Relaxed structures from a DFT study of Si on Ga's site at the As core of the 30° Shockley partial in GaAs (F-43m)

They can include metastable forms and reference structures, such as a clean host or a free molecule. Learned potentials proposed many of the starting structures, and made any amorphous part.

The defect in the dipole's cell (As288Ga287Si, net moment 1 μB), relaxed in r2SCAN:
576
Lattice="21.4436 -19.6645 0.9696 20.3312 19.6645 -0.8532 0 0 16.0337" pbc="T T T"
As 12.496 9.405 -0.362
Ga 28.751 10.221 -0.288
As 17.194 6.128 -0.186
As 24.16 6.132 -0.153
Ga 19.514 6.94 -0.152
Ga 26.467 6.948 -0.205
As 19.492 9.395 -0.164
As 26.442 9.41 -0.209
Ga 14.83 10.215 -0.234
Ga 21.808 10.211 -0.157
As 14.857 12.676 -0.206
Ga 17.25 3.674 -0.121
Ga 24.222 3.676 -0.099
As 21.816 12.666 -0.12
Ga 17.189 13.489 -0.131
Ga 24.125 13.492 -0.147
As 24.152 15.944 -0.07
Ga 15.158 0.391 0.048
Ga 22.029 0.402 0.042
As 17.252 15.944 -0.044
Ga 19.582 16.779 -0.016
As 12.892 -0.447 0.1
Ga 26.862 -2.86 0.235
Ga 12.975 -2.9 0.273
As 31.643 -3.587 0.394
Si 10.72 -6.228 0.479
Ga 31.624 -6.069 0.494
As 10.704 -3.88 0.48
As 8.451 -6.976 0.595
Ga 6.114 -2.865 0.735
Ga 33.999 -2.808 0.861
As 6.21 -0.407 0.902
Ga 3.954 0.428 0.97
As 41.219 -0.423 1.104
Ga 38.931 0.412 1.163
As 4.227 2.878 1.208
As 34.161 -0.365 1.281
Ga 6.592 3.667 1.275
As 6.642 6.132 1.371
Ga 34.489 3.745 1.507
As 34.528 6.189 1.538
Ga 8.986 6.923 1.552
Ga 11.329 10.252 1.615
As 11.415 2.79 1.682
As 32.189 2.994 1.675
As 13.687 6.122 1.718
Ga 29.907 6.986 1.672
As 29.888 9.43 1.701
Ga 13.728 3.661 1.792
Ga 27.678 3.676 1.849
As 27.621 6.134 1.79
Ga 16.014 6.941 1.802
As 16.002 9.399 1.783
As 22.966 9.391 1.842
Ga 18.326 10.213 1.837
Ga 25.274 10.204 1.807
As 25.281 12.654 1.83
As 9.523 -0.63 1.935
As 18.431 2.857 1.906
As 25.382 2.855 1.908
Ga 20.744 3.671 1.917
As 20.681 6.124 1.86
Ga 22.994 6.937 1.852
As 18.344 12.67 1.875
Ga 20.664 13.491 1.894
As 23.22 -0.42 2.044
As 30.042 -0.41 1.953
Ga 25.52 0.401 2.006
As 20.712 15.946 1.98
Ga 23.027 16.783 1.962
As 16.269 -0.411 2.1
Ga 11.701 0.364 2.083
Ga 18.569 0.409 2.059
As 18.73 -16.788 2.211
Ga 21.043 -15.959 2.178
As 21.044 -3.685 2.186
Ga 16.407 -2.858 2.209
Ga 23.357 -2.871 2.189
As 21.108 -13.503 2.253
Ga 16.501 -12.671 2.312
Ga 23.429 -12.685 2.263
As 16.505 -10.22 2.335
As 23.451 -10.229 2.289
Ga 18.815 -9.405 2.289
Ga 25.777 -9.417 2.333
As 18.789 -6.952 2.271
As 25.768 -6.959 2.305
Ga 14.163 -6.128 2.324
Ga 21.103 -6.137 2.255
As 14.106 -3.685 2.295
As 28.052 -3.681 2.283
Ga 30.373 -2.823 2.32
Ga 11.863 -9.448 2.44
As 11.832 -6.971 2.44
Ga 28.094 -6.137 2.376
Ga 32.168 0.653 2.376
As 30.451 -10.263 2.481
As 32.794 -6.935 2.534
Ga 9.527 -2.971 2.494
Ga 7.246 -6.173 2.646
As 7.235 -3.747 2.696
Ga 35.136 -6.15 2.756
As 35.19 -3.692 2.843
Ga 37.546 -2.889 2.939
Ga 7.529 0.386 2.89
As 2.838 -0.419 2.974
Ga 0.553 0.42 3.034
As 37.787 -0.435 3.149
Ga 35.505 0.365 3.246
As 7.786 2.826 3.285
As 35.616 2.856 3.462
Ga 10.158 3.582 3.603
As 10.163 6.069 3.592
Ga 33.374 7.001 3.553
As 12.496 9.404 3.647
Ga 31.083 3.845 3.689
As 31.05 6.262 3.681
Ga 12.491 6.928 3.695
Ga 28.731 10.217 3.729
As 14.926 2.849 3.839
As 28.841 2.861 3.84
As 17.19 6.125 3.823
Ga 26.463 6.944 3.802
As 19.492 9.394 3.843
As 26.43 9.395 3.8
Ga 14.827 10.219 3.775
As 14.849 12.683 3.805
As 21.917 2.852 3.93
Ga 17.25 3.67 3.89
Ga 24.219 3.668 3.907
As 24.158 6.123 3.853
Ga 19.512 6.938 3.856
Ga 21.809 10.211 3.851
As 21.824 12.667 3.883
Ga 17.181 13.49 3.882
Ga 24.138 13.491 3.858
As 24.168 15.946 3.94
Ga 22.06 0.401 4.037
Ga 28.913 0.378 3.978
As 17.233 15.946 3.976
Ga 19.561 16.778 3.997
As 19.764 -0.417 4.055
As 26.628 -0.423 4.054
Ga 15.067 0.405 4.087
As 22.184 -16.782 4.176
Ga 17.578 -15.964 4.232
Ga 24.516 -15.955 4.186
As 17.574 -3.687 4.209
As 24.532 -3.693 4.217
Ga 19.878 -2.867 4.179
As 12.753 -0.432 4.184
As 17.64 -13.504 4.299
As 24.586 -13.499 4.27
Ga 19.951 -12.684 4.264
Ga 26.921 -12.691 4.332
As 19.966 -10.227 4.291
Ga 15.348 -9.408 4.344
Ga 22.284 -9.411 4.289
As 15.306 -6.96 4.324
As 22.265 -6.957 4.269
Ga 17.62 -6.137 4.268
Ga 24.587 -6.147 4.293
Ga 12.942 -2.874 4.304
Ga 26.85 -2.868 4.251
As 13.041 -10.218 4.425
As 26.952 -10.227 4.351
As 29.299 -6.936 4.407
As 31.659 -3.585 4.399
Ga 29.287 -9.41 4.458
Ga 10.658 -6.136 4.506
Ga 31.63 -6.068 4.499
As 10.651 -3.685 4.527
As 8.384 -7.002 4.619
Ga 6.148 -2.894 4.75
Ga 34.039 -2.846 4.854
As 6.344 -0.434 4.885
Ga 32.253 0.649 4.859
Ga 4.045 0.421 4.968
As 41.153 -0.421 5.131
Ga 38.865 0.416 5.204
As 4.24 2.877 5.212
As 34.376 -0.431 5.276
Ga 6.593 3.681 5.272
As 6.644 6.141 5.373
Ga 34.507 3.758 5.481
As 34.53 6.202 5.538
As 32.227 2.975 5.638
Ga 8.987 6.928 5.555
Ga 11.329 10.255 5.623
As 11.382 2.784 5.706
As 13.677 6.111 5.73
Ga 29.9 7 5.712
As 29.89 9.437 5.719
Ga 13.72 3.646 5.808
Ga 27.669 3.679 5.827
As 27.616 6.135 5.799
Ga 16.008 6.934 5.811
As 15.999 9.394 5.789
Ga 18.325 10.207 5.844
Ga 25.267 10.197 5.817
As 30.242 -0.352 5.947
As 18.44 2.857 5.911
As 25.375 2.853 5.917
Ga 20.75 3.67 5.924
As 20.682 6.123 5.866
Ga 22.993 6.934 5.857
As 22.96 9.386 5.851
As 25.257 12.646 5.854
As 18.346 12.664 5.878
Ga 20.665 13.487 5.897
Ga 18.604 0.409 6.038
Ga 25.484 0.399 6.044
As 20.71 15.943 5.98
Ga 23.022 16.783 5.962
As 16.317 -0.421 6.057
As 23.195 -0.425 6.069
As 18.714 -16.785 6.224
Ga 21.031 -15.955 6.19
As 21.04 -3.688 6.198
Ga 16.418 -2.87 6.207
Ga 23.352 -2.875 6.2
Ga 11.62 0.378 6.241
As 21.101 -13.499 6.263
Ga 16.502 -12.664 6.316
Ga 23.423 -12.678 6.272
As 16.5 -10.214 6.342
As 23.45 -10.221 6.298
Ga 18.811 -9.403 6.298
Ga 25.778 -9.409 6.343
As 18.778 -6.952 6.278
As 25.774 -6.95 6.314
Ga 14.163 -6.157 6.344
Ga 21.094 -6.139 6.263
As 14.127 -3.709 6.28
As 28.075 -3.661 6.287
Ga 30.401 -2.786 6.318
Ga 11.876 -9.451 6.446
As 11.873 -7.015 6.434
Ga 28.104 -6.123 6.383
As 30.451 -10.26 6.489
As 32.791 -6.933 6.545
Ga 7.223 -6.208 6.647
Ga 9.52 -3.005 6.631
As 7.223 -3.772 6.728
Ga 35.131 -6.148 6.776
As 35.174 -3.689 6.879
As 2.842 -0.416 6.939
Ga 37.523 -2.876 6.959
Ga 0.561 0.423 7.007
Ga 7.335 0.431 6.976
As 9.511 -0.613 7.247
As 37.7 -0.415 7.203
Ga 35.406 0.449 7.334
As 7.755 2.851 7.299
As 35.594 2.911 7.481
Ga 10.149 3.599 7.627
As 10.155 6.08 7.602
Ga 33.372 6.989 7.568
Ga 31.084 3.724 7.675
As 31.069 6.178 7.678
Ga 12.489 6.932 7.705
As 12.496 9.406 7.654
Ga 28.72 10.222 7.732
As 14.95 2.852 7.845
As 28.812 2.882 7.839
As 17.197 6.132 7.83
Ga 26.456 6.934 7.811
As 26.426 9.386 7.808
Ga 14.83 10.215 7.782
As 14.858 12.675 7.811
Ga 28.998 0.437 7.912
As 21.916 2.851 7.942
Ga 17.263 3.681 7.894
Ga 24.219 3.669 7.917
As 24.151 6.121 7.864
Ga 19.517 6.941 7.864
As 19.49 9.395 7.853
Ga 21.805 10.208 7.86
As 21.806 12.662 7.897
Ga 17.19 13.488 7.886
Ga 24.113 13.482 7.871
As 24.136 15.934 7.948
As 26.698 -0.412 8.031
As 17.246 15.943 7.973
Ga 19.574 16.778 8.003
As 12.969 -0.455 8.129
As 19.739 -0.417 8.074
Ga 15.217 0.414 8.058
Ga 22.036 0.399 8.057
As 22.187 -16.781 8.178
Ga 17.575 -15.955 8.248
Ga 24.517 -15.953 8.189
As 17.57 -3.688 8.221
As 24.54 -3.686 8.223
Ga 19.873 -2.867 8.19
As 17.634 -13.496 8.311
As 24.585 -13.498 8.273
Ga 19.947 -12.68 8.276
Ga 26.922 -12.694 8.34
As 19.964 -10.223 8.3
Ga 22.283 -9.408 8.299
As 15.315 -6.963 8.347
As 22.264 -6.953 8.276
Ga 17.621 -6.139 8.286
Ga 24.588 -6.141 8.3
Ga 12.99 -2.912 8.294
Ga 26.86 -2.86 8.252
As 13.032 -10.228 8.447
As 26.951 -10.23 8.36
Ga 15.339 -9.413 8.359
As 29.295 -6.936 8.417
As 31.643 -3.585 8.411
Ga 29.285 -9.411 8.466
Ga 10.729 -6.3 8.488
Ga 31.624 -6.068 8.51
As 10.761 -3.894 8.492
As 8.395 -7.01 8.617
Ga 6.098 -2.895 8.749
Ga 33.999 -2.807 8.878
As 6.137 -0.425 8.908
Ga 3.897 0.443 8.996
As 41.203 -0.423 9.125
Ga 38.92 0.414 9.182
As 4.218 2.886 9.226
As 34.162 -0.364 9.297
Ga 6.584 3.683 9.296
As 6.637 6.143 9.39
Ga 34.486 3.753 9.527
As 34.522 6.198 9.561
Ga 8.983 6.93 9.571
Ga 11.33 10.254 9.632
As 11.43 2.811 9.693
As 32.189 2.995 9.692
As 13.692 6.131 9.735
Ga 29.906 6.991 9.688
As 29.891 9.43 9.71
As 9.585 -0.619 9.79
Ga 13.747 3.674 9.809
As 27.62 6.131 9.806
Ga 16.019 6.946 9.82
As 16.003 9.403 9.8
Ga 25.27 10.203 9.82
As 18.438 2.858 9.922
As 25.381 2.854 9.926
Ga 20.748 3.672 9.933
Ga 27.678 3.674 9.866
As 20.682 6.124 9.876
Ga 22.993 6.936 9.868
As 22.963 9.39 9.86
Ga 18.328 10.214 9.855
As 18.345 12.67 9.894
As 25.266 12.654 9.855
Ga 20.665 13.489 9.915
As 30.042 -0.409 9.971
Ga 25.52 0.4 10.025
As 20.706 15.944 9.997
Ga 23.019 16.778 9.979
As 16.301 -0.416 10.107
As 23.22 -0.421 10.064
Ga 11.776 0.396 10.062
Ga 18.592 0.41 10.073
As 18.725 -16.786 10.227
Ga 21.037 -15.955 10.196
As 21.044 -3.686 10.205
Ga 16.419 -2.866 10.223
Ga 23.357 -2.872 10.207
As 21.104 -13.5 10.269
Ga 16.496 -12.667 10.332
Ga 23.425 -12.683 10.281
As 23.448 -10.226 10.306
Ga 18.81 -9.404 10.309
As 18.781 -6.952 10.294
As 25.766 -6.958 10.322
Ga 21.097 -6.138 10.275
As 14.129 -3.708 10.306
As 28.051 -3.68 10.3
Ga 30.372 -2.823 10.337
As 16.498 -10.216 10.355
Ga 25.775 -9.415 10.351
Ga 14.16 -6.156 10.361
Ga 28.093 -6.136 10.393
Ga 9.558 -3.007 10.418
Ga 32.169 0.653 10.394
As 30.45 -10.258 10.498
Ga 11.876 -9.449 10.48
As 11.871 -7.012 10.516
As 32.794 -6.934 10.551
Ga 7.232 -6.192 10.628
As 7.253 -3.752 10.695
Ga 35.137 -6.15 10.773
Ga 7.495 0.408 10.796
As 35.189 -3.692 10.861
Ga 37.544 -2.889 10.957
As 2.813 -0.423 10.997
Ga 0.535 0.422 11.055
As 37.785 -0.435 11.17
Ga 35.503 0.365 11.265
As 7.802 2.825 11.287
As 35.615 2.856 11.478
Ga 10.178 3.59 11.626
As 10.165 6.074 11.605
Ga 33.373 7.002 11.588
Ga 31.083 3.844 11.707
As 31.049 6.261 11.696
Ga 12.495 6.932 11.714
As 12.497 9.407 11.664
Ga 28.731 10.22 11.729
As 17.195 6.129 11.84
Ga 26.463 6.945 11.815
As 26.431 9.397 11.813
Ga 14.829 10.221 11.792
As 14.849 12.684 11.823
As 14.936 2.856 11.856
As 21.917 2.853 11.949
As 28.84 2.861 11.858
Ga 17.257 3.675 11.906
Ga 24.219 3.669 11.924
As 24.159 6.124 11.87
Ga 19.515 6.941 11.874
As 19.495 9.397 11.861
Ga 21.811 10.213 11.869
As 21.829 12.669 11.908
Ga 17.182 13.49 11.9
Ga 24.144 13.493 11.882
As 24.178 15.949 11.95
Ga 28.913 0.378 11.996
As 17.235 15.946 11.994
Ga 19.562 16.778 12.017
As 12.793 -0.435 12.148
As 19.765 -0.416 12.079
As 26.628 -0.423 12.073
Ga 15.095 0.411 12.076
Ga 22.06 0.402 12.058
As 22.181 -16.781 12.193
Ga 24.513 -15.953 12.208
As 17.577 -3.687 12.23
As 24.531 -3.693 12.236
Ga 19.881 -2.867 12.199
Ga 17.576 -15.964 12.251
As 17.639 -13.504 12.317
As 24.584 -13.497 12.288
Ga 19.95 -12.683 12.283
As 19.965 -10.226 12.309
Ga 22.283 -9.411 12.308
As 22.266 -6.956 12.286
Ga 17.622 -6.137 12.301
Ga 24.587 -6.146 12.311
Ga 12.952 -2.88 12.289
Ga 26.849 -2.868 12.269
Ga 26.919 -12.69 12.355
As 26.951 -10.227 12.369
Ga 15.347 -9.408 12.372
As 15.308 -6.96 12.366
As 29.298 -6.935 12.424
As 31.659 -3.585 12.416
As 13.04 -10.217 12.471
Ga 29.286 -9.41 12.477
Ga 10.663 -6.139 12.491
Ga 31.63 -6.068 12.516
As 10.659 -3.689 12.485
As 8.385 -6.997 12.614
Ga 6.159 -2.887 12.741
As 6.381 -0.43 12.847
Ga 34.039 -2.846 12.872
Ga 32.253 0.648 12.877
Ga 4.069 0.417 12.957
As 41.152 -0.423 13.155
Ga 38.864 0.414 13.225
As 4.248 2.873 13.224
As 34.375 -0.432 13.294
Ga 6.605 3.663 13.293
As 6.65 6.129 13.388
Ga 34.51 3.75 13.502
As 34.536 6.193 13.561
Ga 8.99 6.924 13.575
Ga 11.329 10.254 13.641
As 11.399 2.794 13.711
As 32.227 2.974 13.655
As 13.683 6.117 13.747
Ga 29.901 6.994 13.726
As 29.885 9.435 13.725
Ga 13.726 3.654 13.825
Ga 27.669 3.68 13.845
As 27.615 6.138 13.815
Ga 16.012 6.939 13.828
As 16.002 9.398 13.806
Ga 25.275 10.203 13.83
As 18.438 2.859 13.93
As 25.375 2.855 13.935
Ga 20.749 3.672 13.942
As 20.684 6.125 13.885
Ga 22.996 6.937 13.875
As 22.967 9.391 13.869
Ga 18.328 10.211 13.862
As 18.349 12.667 13.897
As 25.284 12.652 13.879
Ga 20.668 13.491 13.917
As 30.242 -0.353 13.964
As 20.721 15.945 13.996
Ga 23.037 16.787 13.975
As 16.297 -0.414 14.078
As 23.193 -0.423 14.09
Ga 11.598 0.368 14.142
Ga 18.589 0.41 14.058
Ga 25.483 0.401 14.063
As 18.715 -16.786 14.24
Ga 21.033 -15.957 14.209
As 21.04 -3.686 14.219
Ga 16.415 -2.862 14.221
Ga 23.352 -2.873 14.219
As 21.103 -13.5 14.28
Ga 16.506 -12.668 14.337
Ga 23.424 -12.679 14.292
As 23.452 -10.222 14.315
Ga 18.816 -9.404 14.319
As 18.788 -6.952 14.301
As 25.776 -6.95 14.331
Ga 21.102 -6.137 14.284
As 14.115 -3.692 14.293
As 28.075 -3.661 14.304
Ga 30.401 -2.786 14.335
As 16.506 -10.217 14.363
Ga 25.78 -9.41 14.362
Ga 14.167 -6.132 14.382
Ga 28.105 -6.123 14.4
As 30.452 -10.263 14.506
Ga 11.862 -9.448 14.489
As 11.829 -6.974 14.517
As 32.791 -6.934 14.562
Ga 7.247 -6.178 14.632
Ga 9.515 -2.977 14.554
As 7.227 -3.753 14.734
Ga 35.131 -6.148 14.794
As 35.175 -3.689 14.896
As 2.876 -0.415 14.946
Ga 37.525 -2.878 14.977
Ga 0.586 0.42 15.02
Ga 7.412 0.397 14.953
As 9.585 -0.624 15.063
As 37.702 -0.418 15.223
As 7.771 2.829 15.313
Ga 35.408 0.444 15.353
As 35.599 2.903 15.499
Ga 10.155 3.584 15.641
As 10.159 6.07 15.618
Ga 33.374 6.98 15.585
Ga 31.085 3.722 15.692
As 31.069 6.177 15.695
Ga 12.489 6.93 15.722
Ga 28.999 0.437 15.929
As 14.937 2.84 15.864
As 28.812 2.883 15.856
As 26.699 -0.411 16.048
As 21.917 2.856 15.96
As 19.728 -0.413 16.094
As 22.195 -16.783 16.193
Ga 24.527 -15.959 16.206
As 17.561 -3.68 16.24
As 24.542 -3.686 16.241
Ga 19.868 -2.863 16.208
Ga 17.579 -15.96 16.266
As 17.64 -13.501 16.328
As 24.59 -13.502 16.289
Ga 19.952 -12.683 16.293
As 19.971 -10.226 16.317
Ga 22.288 -9.409 16.316
As 22.271 -6.954 16.294
Ga 17.631 -6.131 16.303
Ga 24.593 -6.141 16.318
Ga 26.928 -12.702 16.356
As 26.954 -10.235 16.375
Ga 15.348 -9.413 16.376
As 15.322 -6.96 16.365
As 29.295 -6.939 16.434
As 13.039 -10.231 16.465
Ga 29.286 -9.414 16.483
